Relaxed surfaces of CaSrAuBi (P4/nmm)

Miller indices refer to the conventional cell with roughly a = 5.5 Å, c = 7.8 Å. A slab's termination, or an adsorbate's site, needn't be the most stable one. Unless it was free, the lattice is the bulk crystal's, which may come from another functional.

A (101) slab (6 Au, 6 Bi, 6 Ca and 6 Sr atoms), relaxed in r2SCAN:
24
Lattice="5.4859 0 0 0 9.5126 0 0 0 28.9595" pbc="T T F"
Au 1.371 0.71 8.081
Sr 4.114 2.227 8.76
Ca 1.371 7.304 9.016
Bi 1.371 4.174 9.805
Bi 4.114 8.541 9.938
Sr 1.371 0.881 11.148
Ca 4.114 5.496 11.147
Au 4.114 2.496 12.181
Au 1.371 7.035 12.173
Ca 1.371 4.02 13.271
Sr 4.114 8.698 13.371
Bi 4.114 5.383 14.426
Bi 1.371 0.987 14.534
Sr 1.371 7.185 15.588
Ca 4.114 2.35 15.689
Au 1.371 3.874 16.779
Au 4.114 8.848 16.786
Ca 1.371 0.874 17.812
Sr 4.114 5.489 17.811
Bi 1.371 7.342 19.021
Bi 4.114 2.196 19.155
Ca 4.114 8.579 19.944
Sr 1.371 4.143 20.2
Au 4.114 5.66 20.879

A (101) slab (6 Au, 6 Bi, 6 Ca and 6 Sr atoms), relaxed in r2SCAN:
24
Lattice="5.4859 0 0 0 9.5126 0 0 0 28.7309" pbc="T T F"
Au 4.114 2.548 8.083
Sr 4.114 8.99 8.697
Ca 1.371 3.804 8.819
Bi 4.114 5.624 9.517
Bi 1.371 0.812 10.013
Ca 4.114 2.472 11.013
Sr 1.371 7.094 11.047
Au 1.371 3.88 12.01
Au 4.114 8.818 12.158
Sr 4.114 5.615 13.165
Ca 1.371 0.763 13.289
Bi 4.114 2.359 14.241
Bi 1.371 7.196 14.49
Ca 4.114 8.793 15.442
Sr 1.371 3.94 15.566
Au 1.371 0.737 16.573
Au 4.114 5.675 16.721
Sr 4.114 2.462 17.684
Ca 1.371 7.084 17.718
Bi 4.114 8.743 18.718
Bi 1.371 3.931 19.214
Ca 4.114 5.751 19.912
Sr 1.371 0.565 20.034
Au 1.371 7.007 20.648

A (100) slab (6 Au, 6 Bi, 6 Ca and 6 Sr atoms), relaxed in r2SCAN:
24
Lattice="5.4859 0 0 0 7.7714 0 0 0 29.1147" pbc="T T F"
Bi 1.371 1.794 7.537
Sr 4.114 3.887 7.655
Ca 4.114 0.084 7.849
Au 1.371 5.99 7.975
Ca 1.371 0.045 10.416
Au 4.114 1.899 10.37
Sr 1.371 3.864 10.379
Bi 4.114 5.957 10.448
Ca 4.114 0 13.195
Bi 1.371 1.799 13.173
Sr 4.114 3.891 13.19
Au 1.371 5.932 13.195
Ca 1.371 0 15.92
Au 4.114 1.839 15.919
Sr 1.371 3.88 15.925
Bi 4.114 5.973 15.942
Bi 1.371 1.814 18.667
Sr 4.114 3.908 18.735
Au 1.371 5.873 18.745
Ca 4.114 7.727 18.699
Au 4.114 1.781 21.139
Ca 1.371 7.687 21.265
Sr 1.371 3.884 21.459
Bi 4.114 5.977 21.577

A (201) slab (8 Au, 8 Bi, 8 Ca and 8 Sr atoms), relaxed in r2SCAN:
32
Lattice="5.4859 0 0 0 16.4824 0 0 0 25.7462" pbc="T T F"
Ca 1.371 15.144 8.027
Bi 4.114 0.226 8.177
Au 1.371 8.658 8.662
Sr 1.371 2.295 8.931
Sr 4.114 10.294 8.861
Bi 1.371 12.394 9.478
Au 4.114 4.126 9.949
Ca 1.371 6.069 10.302
Ca 4.114 14.084 10.389
Bi 4.114 7.629 10.907
Au 1.371 15.89 10.978
Sr 4.114 1.31 11.513
Sr 1.371 9.664 11.589
Bi 1.371 3.343 12.179
Au 4.114 11.538 12.264
Ca 1.371 13.254 12.827
Ca 4.114 5.079 12.919
Au 1.371 6.795 13.482
Bi 4.114 14.99 13.567
Sr 1.371 0.541 14.233
Sr 4.114 8.669 14.157
Au 4.114 2.443 14.769
Bi 1.371 10.705 14.839
Ca 1.371 4.249 15.358
Ca 4.114 12.264 15.445
Au 1.371 14.207 15.797
Bi 4.114 5.939 16.269
Sr 4.114 16.038 16.816
Sr 1.371 8.039 16.885
Au 4.114 9.675 17.084
Bi 1.371 1.624 17.569
Ca 4.114 3.189 17.719

A (112) slab (8 Au, 8 Bi, 8 Ca and 8 Sr atoms), relaxed in r2SCAN:
32
Lattice="7.7582 0 0 0 10.9811 0 0 0 23.8422" pbc="T T F"
Bi 0 8.142 7.579
Bi 0 2.842 7.713
Sr 1.916 0.017 7.838
Sr 5.842 0.017 7.838
Ca 1.857 5.484 7.913
Ca 5.901 5.484 7.913
Au 3.879 2.764 8.15
Au 3.879 8.26 8.051
Au 0 5.383 10.446
Bi 3.879 5.417 10.442
Au 0 0.126 10.53
Ca 1.902 2.75 10.494
Ca 5.857 2.75 10.494
Sr 1.901 8.262 10.531
Sr 5.857 8.262 10.531
Bi 3.879 0.112 10.662
Bi 0 2.665 13.18
Ca 1.978 0.028 13.349
Ca 5.781 0.028 13.349
Au 3.879 2.651 13.313
Sr 1.978 5.497 13.312
Sr 5.78 5.497 13.312
Bi 0 8.342 13.4
Au 3.879 8.376 13.397
Au 0 0.014 15.693
Au 0 5.499 15.791
Ca 2.022 8.275 15.93
Ca 5.736 8.275 15.93
Sr 1.963 2.761 16.004
Sr 5.795 2.761 16.004
Bi 3.879 10.917 16.129
Bi 3.879 5.617 16.263
